Relaxed surfaces of PbTi2O5 (Pmmn)

Miller indices refer to the conventional cell with roughly a = 3.7 Å, b = 11.8 Å, c = 5.4 Å. A slab's termination, or an adsorbate's site, needn't be the most stable one. Unless it was free, the lattice is the bulk crystal's, which may come from another functional.

A (001) slab (30 O, 6 Pb and 12 Ti atoms), relaxed in r2SCAN:
48
Lattice="3.7437 0 0 0 11.5858 0 0 0 31.1452" pbc="T T F"
Pb 2.808 2.896 7.499
O 0.936 1.513 8.259
O 0.936 4.28 8.259
Ti 0.936 1.135 10.005
Ti 0.936 4.658 10.005
O 2.808 8.689 10.269
O 2.808 0.919 10.442
O 2.808 4.874 10.442
O 0.936 6.546 10.424
O 0.936 10.832 10.424
O 0.936 2.896 10.736
Ti 2.808 6.97 10.897
Ti 2.808 10.409 10.897
Pb 2.808 2.896 12.515
O 2.808 7.172 12.601
O 2.808 10.207 12.601
O 0.936 1.366 13.39
O 0.936 4.427 13.39
Pb 0.936 8.689 13.532
Ti 0.936 1.118 15.084
Ti 0.936 4.675 15.084
O 2.808 8.689 15.37
O 0.936 6.649 15.504
O 0.936 10.729 15.504
O 2.808 0.856 15.641
O 2.808 4.937 15.641
O 0.936 2.896 15.776
Ti 2.808 6.911 16.061
Ti 2.808 10.468 16.061
Pb 2.808 2.896 17.613
O 2.808 7.159 17.755
O 2.808 10.22 17.755
O 0.936 1.379 18.544
O 0.936 4.414 18.544
Pb 0.936 8.689 18.63
Ti 0.936 1.177 20.248
Ti 0.936 4.616 20.248
O 2.808 8.689 20.409
O 2.808 0.754 20.722
O 2.808 5.039 20.722
O 0.936 6.712 20.703
O 0.936 10.666 20.703
O 0.936 2.896 20.876
Ti 2.808 6.928 21.14
Ti 2.808 10.451 21.14
O 2.808 7.306 22.887
O 2.808 10.073 22.887
Pb 0.936 8.689 23.647
